Relaxed structures from a DFT study of an O vacancy near the interface of monoclinic HfO2(001) on amorphous SiO2

They can include metastable forms and reference structures, such as a clean host or a free molecule. Learned potentials proposed many of the starting structures, and made any amorphous part.

A periodic cell (Hf50O177Si39), relaxed in HSE06:
266
Lattice="11.4649 0 0 0.1224 11.5557 0 0 0 26.6217" pbc="T T T"
O 10.48 1.843 0.107
O 0.532 4.09 0.067
O 2.878 8.653 0.089
O 8.005 8.839 0.093
O 3.429 11.33 0.07
O 1.172 6.739 0.215
O 6.151 4.149 0.298
O 0.545 9.274 0.446
O 2.783 2.301 0.527
O 7.449 0.266 0.614
O 9.659 5.292 0.584
O 5.445 7.029 0.75
Hf 5.685 11.407 0.671
Hf 3.538 6.779 0.964
Hf 9.99 9.014 0.989
Hf 0.778 2.244 1.211
Hf 7.774 4.502 1.21
Hf 9.117 0.797 1.401
Hf 4.737 3.198 1.391
Hf 2.402 10.11 1.542
Hf 0.116 5.578 1.587
Hf 6.823 7.987 1.664
O 1.178 0.31 1.757
O 8.306 2.693 1.808
O 3.624 4.904 1.764
O 5.87 9.733 1.882
O 10.641 7.378 2.006
O 5.472 1.445 2.36
O 10.117 10.674 2.382
O 0.907 3.776 2.548
O 7.743 6.166 2.456
O 3.285 8.365 2.56
O 10.821 1.743 2.736
O 8.611 8.666 2.72
O 6.303 4.021 2.818
O 1.691 6.276 2.817
O 3.856 10.963 2.759
O 3.551 2.857 3.234
O 1.239 9.736 3.246
O 8.15 0.561 3.279
O 10.35 5.135 3.261
O 5.891 7.582 3.473
Hf 0.217 0.004 3.646
Hf 7.15 2.301 3.678
Hf 2.623 4.621 3.695
Hf 9.494 6.972 3.713
Hf 4.839 9.349 3.734
Hf 3.976 1.056 4.023
Hf 1.77 7.933 4.122
Hf 8.662 10.303 4.096
Hf 10.863 3.353 4.16
Hf 6.32 5.686 4.165
O 1.938 0.787 4.399
O 8.859 3.044 4.504
O 4.325 5.395 4.476
O 6.655 10.029 4.455
O 11.228 7.567 4.562
O 5.866 1.321 5.028
O 10.544 10.561 5.034
O 1.312 3.639 5.104
O 8.22 5.935 5.112
O 3.646 8.254 5.149
O 11.159 1.469 5.334
O 4.379 10.724 5.334
O 6.608 3.783 5.38
O 2.069 6.08 5.411
O 8.957 8.388 5.371
O 3.599 2.042 5.897
O 1.366 8.979 5.907
O 8.281 11.299 5.92
O 10.502 4.375 5.965
O 5.96 6.599 6.039
Hf 1.598 1.74 6.28
Hf 8.485 4.058 6.343
Hf 10.858 8.622 6.339
Hf 6.282 10.965 6.288
Hf 3.934 6.36 6.369
Hf 9.906 0.421 6.706
Hf 5.32 2.754 6.711
Hf 3.109 9.657 6.737
Hf 0.777 5.066 6.788
Hf 7.701 7.351 6.787
O 2.14 11.447 7.036
O 8.969 2.235 7.128
O 4.369 4.535 7.136
O 6.719 9.128 7.099
O 11.318 6.858 7.231
O 10.88 10.281 7.636
O 6.209 1.051 7.652
O 1.654 3.353 7.711
O 8.572 5.657 7.764
O 4.002 7.961 7.758
O 0.106 1.289 7.945
O 4.786 10.521 7.923
O 7.024 3.625 7.988
O 2.453 5.916 8.035
O 9.358 8.193 8.031
O 8.827 0.081 8.512
O 4.284 2.433 8.533
O 2.009 9.301 8.499
O 11.162 4.709 8.618
O 6.666 7.035 8.673
Hf 7.912 1.871 8.898
Hf 5.669 8.807 8.934
Hf 1.09 11.113 8.87
Hf 3.326 4.208 8.97
Hf 10.233 6.511 9.066
Hf 4.703 0.598 9.28
Hf 0.161 2.893 9.372
Hf 7.102 5.206 9.432
Hf 2.491 7.555 9.449
Hf 9.378 9.833 9.355
O 2.707 0.259 9.661
O 7.392 9.533 9.728
O 9.638 2.438 9.864
O 5.098 4.894 9.858
O 0.529 7.103 9.918
O 6.587 0.844 10.248
O 11.255 10.135 10.194
O 2.023 3.181 10.304
O 8.965 5.371 10.387
O 4.426 7.738 10.384
O 0.468 0.992 10.545
O 7.337 3.291 10.527
O 5.139 10.229 10.506
O 2.835 5.601 10.631
O 9.695 7.907 10.732
O 4.319 1.62 11.064
O 2.11 8.831 11.101
O 8.97 10.95 11.133
O 11.254 3.867 11.251
Hf 2.322 1.211 11.524
O 6.718 6.121 11.515
Hf 9.218 3.625 11.582
Hf 4.712 5.923 11.621
Hf 7.062 10.457 11.6
Hf 0.114 8.244 11.709
Hf 6.129 2.2 11.79
Hf 10.757 11.531 11.828
Hf 3.852 9.465 11.892
Hf 1.555 4.591 12.029
O 3.018 11.137 12.337
Hf 8.409 7.032 12.397
O 7.525 8.761 12.38
O 5.011 3.858 12.484
O 1.462 6.865 12.566
O 11.016 9.833 12.702
O 9.635 1.646 12.792
O 2.545 2.891 12.847
O 7.203 0.671 12.873
O 7.615 3.069 13.036
O 4.002 7.706 12.992
O 9.347 4.944 13.082
O 5.452 10.511 13.079
O 0.69 0.648 13.152
O 10.484 7.067 13.184
O 3.287 5.388 13.265
Si 4 3.114 13.542
O 4.779 1.605 13.599
Si 8.247 1.702 13.64
O 0.47 4.774 13.649
Si 2.715 6.878 13.584
Si 10.584 5.574 13.938
Si 5.03 0.055 14.23
O 1.597 9.814 14.266
O 8.07 6.926 14.376
Si 0.821 11.274 14.464
O 3.911 3.536 15.053
O 2.298 7.398 15.059
O 10.78 11.01 15.055
O 3.918 11.062 15.07
O 8.195 1.676 15.263
O 6.136 0.245 15.379
O 10.403 5.358 15.537
Si 1.612 8.791 15.535
O 8.965 9.099 15.565
O 1.504 0.393 15.72
Si 8.234 7.651 15.788
O 11.535 8.644 15.969
Si 10.352 9.768 16.014
Si 6.889 1.379 16.23
Si 2.896 11.117 16.301
O 5.998 2.729 16.438
Si 4.608 3.576 16.496
O 6.785 7.843 16.453
O 2.464 9.585 16.672
O 4.788 5.142 16.82
O 9.054 6.883 16.986
Si 10.268 5.827 17.076
O 3.522 2.949 17.5
O 10.228 10.326 17.506
O 3.401 0.309 17.573
O 0.182 6.525 17.556
O 7.205 0.769 17.69
O 4.587 7.695 17.683
Si 6.092 8.309 17.816
O 6.313 9.897 17.891
Si 4.219 6.138 17.969
O 10.02 4.674 18.231
O 2.641 5.979 18.162
Si 3.068 1.682 18.371
O 1.496 1.703 18.701
Si 7.029 11.086 18.72
Si 1.209 6.352 18.782
Si 10.058 10.588 19.074
O 6.659 7.704 19.223
O 4.995 5.667 19.302
O 8.464 10.696 19.378
O 10.737 0.374 19.451
O 1.316 7.712 19.626
O 3.967 1.729 19.694
Si 10.71 4.375 19.701
O 0.653 5.176 19.737
Si 0.382 1.464 19.855
O 10.74 9.384 19.919
O 5.954 11.407 19.877
O 11.02 2.829 20.001
Si 6.153 6.448 20.104
O 7.397 5.478 20.378
Si 0.717 8.912 20.494
O 1.812 10.115 20.458
Si 4.811 0.792 20.691
O 9.8 4.852 20.95
O 1.18 0.991 21.206
O 5.806 1.728 21.533
O 5.476 6.844 21.531
Si 8.341 4.998 21.597
Si 2.192 11.227 21.586
O 3.795 11.538 21.551
O 5.247 4.223 22.022
O 0.53 8.476 22.047
O 7.757 3.564 22.148
Si 6.248 3.006 22.389
Si 5.052 5.721 22.617
O 8.321 6.13 22.772
O 1.71 10.594 23.022
O 3.547 5.832 23.131
Si 0.748 9.315 23.408
O 6.059 2.485 23.919
O 6.011 5.85 23.912
O 10.786 9.784 23.993
Si 7.431 6.572 24.072
O 10.165 0.708 24.323
O 7.18 8.157 24.263
O 11.133 3.076 24.449
O 1.669 4.688 24.372
O 8.296 10.433 24.486
O 3.528 1.438 24.584
Si 3.184 5.172 24.572
O 1.343 8.37 24.576
Si 9.824 10.783 24.803
Si 4.799 2.44 24.905
O 4.113 3.889 24.94
O 10.726 5.657 24.878
Si 0.278 4.441 25.096
Si 11.072 1.675 25.202
Si 7.31 9.414 25.284
O 8.16 6.038 25.418
O 1.121 1.159 25.66
O 3.418 6.214 25.726
O 5.972 10.173 25.725
Si 9.711 6.441 25.935
Si 2.758 1.118 25.976
Si 1.403 8.2 26.175
O 5.199 1.824 26.371
O 9.97 10.758 26.418

A periodic cell (Hf50O177Si39, charge -1, net moment 1 μB), relaxed in HSE06:
266
Lattice="11.4649 0 0 0.1224 11.5557 0 0 0 26.6217" pbc="T T T"
O 7.926 8.995 0.007
O 10.46 1.867 0.119
O 0.534 4.1 0.08
O 2.891 8.643 0.073
O 3.391 11.329 0.054
O 1.189 6.727 0.225
O 6.154 4.131 0.304
O 2.773 2.306 0.535
O 0.552 9.267 0.45
O 7.423 0.293 0.613
O 9.635 5.25 0.611
O 5.507 6.98 0.725
Hf 5.674 11.386 0.666
Hf 3.604 6.786 0.941
Hf 9.913 8.908 0.927
Hf 0.767 2.246 1.214
Hf 7.77 4.482 1.241
Hf 9.116 0.76 1.394
Hf 4.735 3.194 1.397
Hf 2.381 10.098 1.52
Hf 0.124 5.584 1.605
Hf 6.945 7.939 1.585
O 1.17 0.308 1.753
O 8.301 2.677 1.832
O 3.628 4.911 1.765
O 5.905 9.699 1.831
O 10.694 7.364 2.055
O 5.464 1.44 2.363
O 10.114 10.685 2.415
O 7.762 6.107 2.531
O 3.288 8.345 2.536
O 0.913 3.764 2.56
O 10.818 1.743 2.74
O 3.879 10.947 2.718
O 6.284 4.005 2.829
O 8.612 8.659 2.753
O 1.686 6.255 2.85
O 3.547 2.845 3.237
O 8.128 0.545 3.278
O 10.361 5.12 3.287
O 1.258 9.732 3.254
O 5.912 7.556 3.432
Hf 0.324 11.54 3.628
Hf 7.152 2.287 3.672
Hf 2.63 4.611 3.695
Hf 9.505 6.963 3.712
Hf 4.88 9.313 3.67
Hf 3.977 1.03 4.003
Hf 1.776 7.925 4.111
Hf 8.682 10.295 4.082
Hf 10.867 3.341 4.159
Hf 6.331 5.69 4.159
O 1.94 0.774 4.393
O 6.666 10.015 4.447
O 8.861 3.031 4.516
O 4.33 5.386 4.481
O 11.24 7.55 4.59
O 5.862 1.303 5.029
O 1.315 3.626 5.112
O 8.229 5.923 5.146
O 3.656 8.236 5.129
O 10.555 10.543 5.053
O 11.16 1.452 5.336
O 4.385 10.701 5.308
O 6.612 3.766 5.39
O 2.075 6.065 5.427
O 8.968 8.375 5.387
O 3.604 2.027 5.895
O 1.379 8.967 5.912
O 8.287 11.296 5.922
O 10.509 4.358 5.981
O 5.966 6.606 6.038
Hf 1.605 1.725 6.263
Hf 8.489 4.05 6.34
Hf 10.869 8.611 6.337
Hf 6.286 10.955 6.262
Hf 3.943 6.353 6.356
Hf 9.911 0.408 6.7
Hf 5.322 2.74 6.699
Hf 3.124 9.646 6.708
Hf 0.784 5.054 6.783
Hf 7.713 7.34 6.784
O 2.147 11.434 7.033
O 8.979 2.225 7.137
O 4.374 4.526 7.138
O 6.729 9.122 7.102
O 11.326 6.846 7.247
O 10.886 10.273 7.647
O 6.216 1.044 7.651
O 1.661 3.345 7.715
O 8.581 5.649 7.784
O 4.011 7.958 7.751
O 0.116 1.28 7.947
O 4.793 10.518 7.912
O 7.031 3.619 7.994
O 2.462 5.911 8.044
O 9.366 8.183 8.044
O 8.833 0.072 8.519
O 4.289 2.424 8.534
O 2.021 9.292 8.495
O 11.169 4.699 8.631
O 6.667 7.026 8.678
Hf 7.919 1.863 8.89
Hf 5.677 8.802 8.918
Hf 1.101 11.099 8.858
Hf 3.331 4.199 8.961
Hf 10.242 6.501 9.065
Hf 4.714 0.589 9.268
Hf 9.386 9.827 9.349
Hf 0.169 2.881 9.364
Hf 7.111 5.198 9.426
Hf 2.496 7.55 9.435
O 2.718 0.248 9.661
O 7.4 9.523 9.732
O 9.645 2.428 9.874
O 5.104 4.887 9.859
O 0.536 7.101 9.924
O 6.594 0.833 10.249
O 11.262 10.123 10.199
O 2.027 3.169 10.305
O 8.966 5.368 10.405
O 4.426 7.73 10.382
O 0.476 0.981 10.544
O 7.344 3.283 10.528
O 5.145 10.22 10.501
O 2.838 5.587 10.634
O 9.701 7.897 10.745
O 4.327 1.612 11.062
O 2.114 8.831 11.1
O 8.976 10.942 11.138
O 11.26 3.858 11.258
Hf 2.332 1.203 11.513
O 6.721 6.119 11.524
Hf 9.225 3.621 11.58
Hf 4.716 5.92 11.612
Hf 7.069 10.446 11.594
Hf 0.121 8.243 11.705
Hf 6.136 2.192 11.783
Hf 10.763 11.525 11.823
Hf 3.854 9.46 11.882
Hf 1.56 4.582 12.022
O 3.027 11.133 12.343
Hf 8.419 7.024 12.388
O 7.536 8.754 12.385
O 5.017 3.85 12.483
O 1.467 6.866 12.566
O 11.027 9.832 12.709
O 9.64 1.634 12.801
O 2.548 2.884 12.843
O 7.205 0.663 12.875
O 7.62 3.062 13.036
O 4.005 7.711 12.996
O 9.359 4.932 13.094
O 5.458 10.5 13.08
O 0.693 0.645 13.153
O 10.491 7.062 13.192
O 3.295 5.387 13.264
Si 4.003 3.104 13.535
O 4.782 1.596 13.6
Si 8.249 1.695 13.639
Si 2.72 6.877 13.579
O 0.485 4.774 13.655
Si 10.596 5.569 13.941
Si 5.032 0.047 14.225
O 1.601 9.809 14.27
O 8.076 6.921 14.378
Si 0.822 11.267 14.459
O 3.905 3.524 15.048
O 2.3 7.393 15.059
O 10.784 11.007 15.06
O 3.922 11.056 15.074
O 8.191 1.675 15.264
O 6.134 0.239 15.38
O 10.42 5.36 15.545
Si 1.617 8.785 15.536
O 8.97 9.097 15.575
O 1.504 0.386 15.718
Si 8.237 7.648 15.786
O 11.54 8.642 15.976
Si 10.357 9.766 16.019
Si 6.884 1.377 16.227
Si 2.896 11.112 16.299
O 5.99 2.727 16.439
Si 4.598 3.571 16.489
O 6.789 7.85 16.453
O 2.467 9.58 16.674
O 4.768 5.14 16.809
O 9.051 6.877 16.988
Si 10.272 5.829 17.082
O 3.511 2.946 17.495
O 10.235 10.331 17.51
O 3.393 0.306 17.575
O 0.177 6.535 17.574
O 7.2 0.771 17.69
O 4.585 7.693 17.676
Si 6.09 8.311 17.814
O 6.303 9.901 17.898
Si 4.214 6.137 17.964
O 10.023 4.677 18.239
O 2.636 5.987 18.175
Si 3.062 1.68 18.372
O 1.49 1.705 18.706
Si 7.025 11.09 18.723
Si 1.206 6.362 18.799
Si 10.058 10.593 19.078
O 6.655 7.704 19.218
O 5.002 5.659 19.286
O 8.462 10.697 19.374
O 10.73 0.384 19.457
O 1.314 7.721 19.644
O 3.965 1.733 19.689
Si 10.705 4.384 19.715
O 0.649 5.184 19.751
Si 0.38 1.469 19.866
O 10.741 9.392 19.922
O 5.955 11.419 19.883
O 11.02 2.837 20.012
Si 6.145 6.449 20.102
O 7.391 5.486 20.38
Si 0.714 8.923 20.512
O 1.812 10.125 20.467
Si 4.812 0.808 20.697
O 9.789 4.864 20.958
O 1.179 0.996 21.213
O 5.804 1.757 21.525
O 5.447 6.858 21.511
Si 8.331 5.022 21.612
Si 2.193 11.233 21.601
O 3.796 11.552 21.553
O 5.247 4.248 22.025
O 0.518 8.495 22.061
O 7.751 3.587 22.166
Si 6.24 3.028 22.401
Si 5.035 5.746 22.619
O 8.305 6.172 22.763
O 1.717 10.597 23.032
O 3.522 5.838 23.112
Si 0.738 9.328 23.432
O 6.036 2.497 23.921
O 5.997 5.909 23.901
O 10.785 9.824 24.002
Si 7.416 6.645 24.063
O 7.154 8.234 24.203
O 10.169 0.744 24.327
O 1.619 4.75 24.376
O 8.293 10.514 24.422
O 11.084 3.139 24.473
O 3.503 1.445 24.577
Si 3.151 5.188 24.559
O 1.333 8.366 24.582
Si 9.815 10.821 24.818
Si 4.771 2.448 24.906
O 4.075 3.894 24.904
O 10.69 5.734 24.967
Si 0.236 4.503 25.131
Si 11.05 1.727 25.212
Si 7.265 9.523 25.209
O 8.131 6.108 25.408
O 5.918 10.292 25.612
O 1.103 1.21 25.659
O 3.434 6.225 25.704
Si 2.74 1.13 25.978
Si 9.636 6.487 26.046
Si 1.401 8.191 26.188
O 5.165 1.834 26.368
O 9.95 10.786 26.429

A periodic cell (Hf50O177Si39, charge -2), relaxed in HSE06:
266
Lattice="11.4649 0 0 0.1224 11.5557 0 0 0 26.6217" pbc="T T T"
O 3.378 11.329 0.045
O 10.454 1.884 0.127
O 0.569 4.1 0.078
O 2.905 8.648 0.057
O 6.136 4.129 0.303
O 1.252 6.726 0.258
O 2.769 2.306 0.531
O 0.573 9.279 0.468
O 7.416 0.32 0.597
Hf 5.679 11.371 0.647
O 9.656 5.181 0.664
O 5.529 6.951 0.724
Hf 3.622 6.789 0.918
Hf 9.876 8.848 0.897
Hf 0.764 2.257 1.214
Hf 7.758 4.511 1.245
Hf 9.112 0.762 1.392
Hf 4.731 3.196 1.395
Hf 7.011 7.895 1.544
Hf 2.373 10.094 1.507
Hf 0.126 5.588 1.598
O 1.17 0.316 1.755
O 8.286 2.688 1.839
O 3.617 4.915 1.765
O 5.918 9.698 1.806
O 10.726 7.364 2.072
O 5.458 1.439 2.36
O 10.117 10.717 2.444
O 3.284 8.339 2.524
O 0.914 3.763 2.566
O 7.76 6.063 2.609
O 10.814 1.754 2.743
O 3.88 10.945 2.711
O 6.254 4.003 2.834
O 8.605 8.665 2.769
O 1.678 6.247 2.881
O 3.536 2.838 3.237
O 8.105 0.545 3.271
O 10.381 5.128 3.32
O 1.265 9.737 3.261
O 5.915 7.542 3.428
Hf 4.903 9.298 3.628
Hf 0.315 11.537 3.615
Hf 7.147 2.292 3.655
Hf 2.629 4.609 3.691
Hf 9.504 6.964 3.692
Hf 3.977 1.021 3.988
Hf 1.774 7.926 4.101
Hf 8.689 10.299 4.07
Hf 10.866 3.345 4.154
Hf 6.328 5.69 4.168
O 1.94 0.776 4.396
O 6.67 10.016 4.445
O 8.858 3.034 4.521
O 4.322 5.382 4.494
O 11.239 7.558 4.598
O 5.858 1.301 5.029
O 1.312 3.623 5.119
O 3.655 8.229 5.124
O 10.558 10.537 5.066
O 8.234 5.922 5.179
O 11.156 1.447 5.338
O 4.386 10.693 5.301
O 6.609 3.763 5.397
O 2.068 6.064 5.445
O 8.965 8.376 5.395
O 3.603 2.026 5.898
O 1.381 8.966 5.918
O 8.287 11.303 5.922
O 10.51 4.346 6
O 5.965 6.61 6.052
Hf 1.606 1.723 6.25
Hf 6.286 10.956 6.244
Hf 8.489 4.053 6.335
Hf 3.94 6.356 6.35
Hf 10.869 8.611 6.328
Hf 9.911 0.406 6.694
Hf 5.32 2.737 6.691
Hf 3.13 9.645 6.69
Hf 0.783 5.052 6.78
Hf 7.718 7.339 6.78
O 2.148 11.432 7.035
O 8.98 2.223 7.143
O 4.372 4.525 7.144
O 6.731 9.124 7.105
O 11.322 6.843 7.254
O 6.218 1.047 7.653
O 1.662 3.347 7.722
O 10.886 10.275 7.656
O 8.584 5.649 7.804
O 4.012 7.963 7.754
O 4.794 10.521 7.911
O 0.118 1.281 7.95
O 7.032 3.623 7.998
O 2.463 5.914 8.053
O 9.366 8.184 8.052
O 8.832 0.071 8.523
O 4.289 2.421 8.538
O 2.024 9.292 8.496
O 11.171 4.7 8.646
O 6.666 7.026 8.688
Hf 1.104 11.097 8.849
Hf 7.92 1.863 8.882
Hf 5.679 8.803 8.908
Hf 3.332 4.197 8.954
Hf 10.245 6.502 9.061
Hf 4.72 0.587 9.259
Hf 9.39 9.829 9.343
Hf 0.173 2.878 9.36
Hf 7.114 5.198 9.422
Hf 2.498 7.553 9.426
O 2.722 0.244 9.664
O 7.404 9.521 9.735
O 9.647 2.428 9.879
O 5.106 4.887 9.863
O 0.538 7.106 9.927
O 11.264 10.119 10.205
O 6.596 0.829 10.251
O 2.028 3.164 10.31
O 8.964 5.375 10.424
O 4.423 7.728 10.385
O 0.479 0.978 10.545
O 7.345 3.282 10.529
O 5.149 10.218 10.5
O 2.837 5.582 10.637
O 9.703 7.896 10.753
O 4.331 1.61 11.064
O 2.114 8.836 11.103
O 8.979 10.941 11.142
O 11.263 3.857 11.265
Hf 2.337 1.199 11.505
O 6.719 6.121 11.534
Hf 9.228 3.622 11.577
Hf 4.716 5.922 11.605
Hf 7.073 10.44 11.589
Hf 0.125 8.247 11.701
Hf 6.14 2.189 11.776
Hf 10.766 11.523 11.818
Hf 3.853 9.46 11.877
Hf 1.565 4.578 12.017
Hf 8.425 7.019 12.376
O 7.545 8.75 12.388
O 3.034 11.136 12.353
O 5.02 3.844 12.486
O 1.468 6.871 12.568
O 11.034 9.836 12.717
O 9.643 1.628 12.807
O 2.55 2.879 12.844
O 7.204 0.661 12.878
O 7.622 3.061 13.036
O 4.004 7.722 13.004
O 9.367 4.922 13.103
O 5.464 10.492 13.082
O 0.692 0.644 13.155
O 10.496 7.059 13.193
O 3.301 5.391 13.264
Si 4.006 3.095 13.529
O 4.785 1.589 13.603
Si 8.25 1.693 13.636
Si 2.723 6.878 13.578
O 0.497 4.776 13.66
Si 10.605 5.567 13.94
Si 5.035 0.04 14.221
O 1.605 9.804 14.273
O 8.081 6.913 14.376
Si 0.821 11.261 14.455
O 3.9 3.515 15.043
O 2.303 7.387 15.064
O 3.927 11.048 15.075
O 10.787 11.002 15.069
O 8.188 1.675 15.264
O 6.133 0.235 15.382
O 10.431 5.359 15.548
Si 1.62 8.78 15.536
O 8.974 9.09 15.579
O 1.507 0.382 15.715
Si 8.241 7.64 15.781
O 11.544 8.636 15.979
Si 10.361 9.759 16.022
Si 6.882 1.375 16.224
Si 2.898 11.108 16.295
O 5.986 2.724 16.44
O 6.791 7.845 16.447
Si 4.592 3.568 16.483
O 2.469 9.577 16.676
O 4.756 5.139 16.795
O 9.05 6.869 16.988
Si 10.275 5.825 17.082
O 3.506 2.945 17.492
O 10.237 10.32 17.516
O 3.393 0.304 17.571
O 0.174 6.538 17.583
O 7.202 0.769 17.687
O 4.587 7.693 17.669
Si 6.094 8.306 17.809
O 6.31 9.896 17.895
Si 4.213 6.136 17.956
O 10.029 4.669 18.236
O 2.636 5.993 18.177
Si 3.063 1.676 18.369
O 1.492 1.701 18.707
Si 7.028 11.088 18.72
Si 1.205 6.362 18.806
Si 10.062 10.588 19.082
O 6.657 7.697 19.21
O 5.01 5.65 19.266
O 8.465 10.697 19.373
O 10.734 0.38 19.456
O 3.97 1.732 19.683
Si 10.706 4.378 19.716
O 1.312 7.717 19.655
O 0.651 5.177 19.75
Si 0.384 1.464 19.87
O 10.743 9.389 19.929
O 5.957 11.417 19.877
O 11.023 2.832 20.011
Si 6.146 6.44 20.094
O 7.393 5.477 20.366
Si 0.716 8.922 20.526
O 1.813 10.123 20.466
Si 4.817 0.809 20.695
O 9.786 4.858 20.951
O 1.185 0.991 21.213
O 5.811 1.76 21.514
O 5.436 6.855 21.491
O 3.802 11.551 21.545
Si 8.327 5.024 21.61
Si 2.2 11.227 21.606
O 5.244 4.251 22.005
O 0.522 8.498 22.072
O 7.746 3.589 22.162
Si 6.233 3.034 22.4
Si 5.026 5.748 22.61
O 8.298 6.184 22.741
O 1.737 10.588 23.033
O 3.509 5.839 23.085
Si 0.742 9.331 23.449
O 6.016 2.502 23.912
O 5.995 5.914 23.879
O 10.798 9.864 23.991
Si 7.421 6.642 24.064
O 7.159 8.234 24.195
O 10.158 0.768 24.336
O 1.579 4.81 24.366
O 8.3 10.525 24.393
O 11.069 3.173 24.484
Si 3.124 5.199 24.541
O 3.488 1.438 24.567
O 1.329 8.365 24.592
Si 9.814 10.836 24.828
Si 4.748 2.451 24.899
O 4.034 3.888 24.859
O 10.661 5.774 25.068
Si 11.038 1.755 25.218
Si 0.206 4.547 25.154
Si 7.261 9.544 25.184
O 8.124 6.059 25.383
O 5.909 10.325 25.559
O 1.092 1.225 25.652
O 3.464 6.228 25.676
Si 2.73 1.132 25.976
Si 9.545 6.521 26.178
Si 1.397 8.192 26.204
O 5.146 1.841 26.357
O 9.944 10.799 26.436
O 7.899 9.056 26.607
